Relaxed structures: In0.625Al0.375P/In0.875Al0.125As on InP(110)

Each layer is strained to the substrate's lattice, and an alloy is one quasirandom cell.

A superlattice of the two layers (Al16As32In48P32), relaxed in r2SCAN:
128
Lattice="8.3226 0 0 0 11.77 0 0 0 33.2879" pbc="T T T"
P 2.196 4.504 0.935
P 6.241 10.195 0.895
P 6.127 4.473 0.96
Al 4.176 5.851 1.016
In 8.31 5.862 0.972
P 2.079 10.275 1.031
In 4.178 11.708 0.995
In 8.304 11.709 0.997
P 8.318 1.512 2.998
In 2.116 2.978 3.002
In 6.208 2.976 3.031
P 4.162 7.181 2.998
In 2.117 8.73 3.047
In 6.207 8.731 2.997
P 4.167 1.394 3.109
P 0 7.292 3.085
P 2.081 4.638 4.979
P 6.243 4.644 4.993
Al 0 5.94 5.017
Al 4.162 5.923 5.019
In 0.001 11.692 5.001
Al 4.163 11.7 5.007
P 2.196 10.283 5.087
P 6.13 10.278 5.053
P 4.163 1.414 6.861
In 2.117 2.972 6.921
In 6.208 2.973 6.926
P 0.002 7.485 6.858
Al 2.112 8.773 6.941
Al 6.212 8.774 6.923
P 0 1.532 6.965
P 4.161 7.378 6.96
P 2.198 4.52 8.94
P 6.126 4.521 8.943
In 0 5.91 8.914
Al 4.162 5.908 8.904
P 2.079 10.172 8.866
P 6.244 10.17 8.855
In 0 11.694 8.93
In 4.162 11.684 8.935
P 0 1.497 10.948
P 4.162 7.19 10.916
In 2.117 2.977 10.989
In 6.207 2.976 10.989
In 2.116 8.739 10.974
In 6.207 8.739 10.972
P 4.162 1.374 11.065
P 0.001 7.299 11.055
Al 4.162 5.917 12.928
P 2.082 4.634 12.968
P 6.241 4.635 12.963
Al 0.001 5.928 12.98
P 2.189 10.297 13.009
P 6.135 10.295 13.015
In 0 11.692 12.96
Al 4.163 11.702 12.98
P 4.163 1.421 14.834
P 0.001 7.478 14.813
P 4.161 7.452 14.782
Al 2.098 8.767 14.832
Al 6.226 8.77 14.849
P 0 1.51 14.927
In 2.102 2.943 14.888
In 6.222 2.943 14.877
In 0.001 5.988 16.941
In 4.162 5.996 16.909
As 2.082 10.171 16.854
As 6.239 10.165 16.888
In 4.162 11.747 16.946
In 8.321 11.742 16.939
As 2.094 4.417 17.041
As 6.23 4.424 17.023
As 8.318 1.396 19.14
As 4.163 7.352 19.141
In 2.098 8.905 19.143
As 4.172 1.304 19.247
In 2.107 2.925 19.203
In 6.219 2.929 19.174
As 0 7.385 19.162
In 6.226 8.908 19.196
As 6.243 4.389 21.33
In 4.177 5.944 21.338
In 8.307 5.949 21.34
As 2.176 10.368 21.315
Al 4.18 11.754 21.347
In 8.298 11.765 21.348
As 2.081 4.422 21.352
As 6.141 10.281 21.454
As 4.158 1.358 23.394
As 0.003 1.453 23.505
In 6.215 2.94 23.49
In 2.108 2.951 23.498
As 4.26 7.422 23.503
As 8.224 7.453 23.486
In 2.096 8.879 23.471
Al 6.224 8.868 23.494
In 8.305 5.937 25.648
As 6.236 10.183 25.578
In 4.184 0.003 25.653
As 2.091 4.395 25.677
As 6.229 4.366 25.678
In 4.175 5.942 25.67
As 2.082 10.274 25.673
In 8.295 11.763 25.656
As 8.313 1.413 27.849
As 8.32 7.374 27.843
As 4.175 1.322 27.945
In 2.108 2.93 27.865
In 6.217 2.933 27.864
As 4.163 7.341 27.877
In 2.097 8.889 27.879
In 6.224 8.897 27.881
As 2.082 4.43 30.015
As 6.24 4.4 30.014
In 8.305 5.957 30.026
As 2.179 10.357 30.048
Al 4.18 11.752 30.028
In 8.296 11.767 30.048
In 4.177 5.958 30.09
As 6.135 10.266 30.15
As 4.158 1.357 32.068
As 0.002 1.487 32.191
In 2.124 2.985 32.18
In 6.197 2.975 32.191
As 8.223 7.466 32.167
In 2.117 8.866 32.21
Al 6.204 8.866 32.215
As 4.263 7.351 32.328
